Relaxed surfaces of Sc5Ge2Sb2 (Cmce)

Miller indices refer to the conventional cell with roughly a = 14.3 Å, b = 7.5 Å, c = 7.5 Å. A slab's termination, or an adsorbate's site, needn't be the most stable one. Unless it was free, the lattice is the bulk crystal's, which may come from another functional.

A (100) slab with O added as an adsorbate (8 Ge, 1 O, 8 Sb and 20 Sc atoms), relaxed in RPBE with the first 24 atoms held:
37
Lattice="7.5329 0 0 0 7.5441 0 0 0 28.0349" pbc="T T F"
Sb 0 0 6.159
Sb 3.766 3.772 6.159
Sc 5.067 1.307 7.359
Sc 1.301 2.466 7.359
Sc 6.232 5.079 7.359
Sc 2.466 6.238 7.359
Sc 0 0 9.186
Ge 2.751 1.013 9.157
Ge 6.517 2.759 9.157
Sc 3.766 3.772 9.186
Ge 1.016 4.785 9.157
Ge 4.782 6.531 9.157
Sc 5 1.24 10.972
Sc 1.234 2.532 10.972
Sc 6.299 5.012 10.972
Sc 2.532 6.304 10.972
Sb 0 0 12.136
Sb 3.766 3.772 12.136
Sb 3.766 0 13.399
Sb 0 3.772 13.399
Sc 1.234 1.24 14.563
Sc 5 2.532 14.563
Sc 2.532 5.012 14.563
Sc 6.299 6.304 14.563
Ge 2.715 2.725 16.331
Ge 4.824 4.822 16.258
Ge 6.468 1.036 16.359
Sc 7.499 3.775 16.417
Ge 1.043 6.483 16.359
Sc 3.77 7.51 16.414
Sc 1.206 1.211 18.11
Sc 4.924 2.562 18.298
Sc 2.553 4.938 18.295
Sc 5.585 5.592 18.804
O 4.206 4.216 19.231
Sb 3.58 0.099 19.435
Sb 0.098 3.582 19.439

A (100) slab with O added as an adsorbate (8 Ge, 1 O, 8 Sb and 20 Sc atoms), relaxed in RPBE with the first 24 atoms held:
37
Lattice="7.5329 0 0 0 7.5441 0 0 0 28.0349" pbc="T T F"
Sb 0 0 6.159
Sb 3.766 3.772 6.159
Sc 5.067 1.307 7.359
Sc 1.301 2.466 7.359
Sc 6.232 5.079 7.359
Sc 2.466 6.238 7.359
Sc 0 0 9.186
Ge 2.751 1.013 9.157
Ge 6.517 2.759 9.157
Sc 3.766 3.772 9.186
Ge 1.016 4.785 9.157
Ge 4.782 6.531 9.157
Sc 5 1.24 10.972
Sc 1.234 2.532 10.972
Sc 6.299 5.012 10.972
Sc 2.532 6.304 10.972
Sb 0 0 12.136
Sb 3.766 3.772 12.136
Sb 3.766 0 13.399
Sb 0 3.772 13.399
Sc 1.234 1.24 14.563
Sc 5 2.532 14.563
Sc 2.532 5.012 14.563
Sc 6.299 6.304 14.563
Ge 2.731 2.742 16.279
Ge 4.801 4.803 16.283
Ge 6.5 1.029 16.411
Sc 7.531 3.772 16.418
Ge 1.032 6.516 16.411
Sc 3.766 7.543 16.413
Sc 1.333 1.342 18.178
Sc 6.204 6.211 18.173
Sc 4.895 2.629 18.406
Sc 2.625 4.906 18.407
O 3.741 3.748 19.4
Sb 7.524 3.773 19.382
Sb 3.765 7.538 19.379

A (100) slab (8 Ge, 8 Sb and 20 Sc atoms), relaxed in RPBE with the first 24 atoms held:
36
Lattice="7.5329 0 0 0 7.5441 0 0 0 28.0349" pbc="T T F"
Sb 0 0 6.159
Sb 3.766 3.772 6.159
Sc 5.067 1.307 7.359
Sc 1.301 2.466 7.359
Sc 6.232 5.079 7.359
Sc 2.466 6.238 7.359
Sc 0 0 9.186
Ge 2.751 1.013 9.157
Ge 6.517 2.759 9.157
Sc 3.766 3.772 9.186
Ge 1.016 4.785 9.157
Ge 4.782 6.531 9.157
Sc 5 1.24 10.972
Sc 1.234 2.532 10.972
Sc 6.299 5.012 10.972
Sc 2.532 6.304 10.972
Sb 0 0 12.136
Sb 3.766 3.772 12.136
Sb 3.766 0 13.399
Sb 0 3.772 13.399
Sc 1.234 1.24 14.563
Sc 5 2.532 14.563
Sc 2.532 5.012 14.563
Sc 6.299 6.304 14.563
Sc 3.766 0 16.349
Sc 0 3.772 16.349
Ge 6.516 1.014 16.378
Ge 2.751 2.759 16.382
Ge 4.783 4.786 16.378
Ge 1.016 6.53 16.378
Sc 1.297 1.302 18.179
Sc 5.069 2.468 18.179
Sc 2.468 5.08 18.179
Sc 6.236 6.242 18.176
Sb 3.767 0.001 19.376
Sb 0.001 3.773 19.376
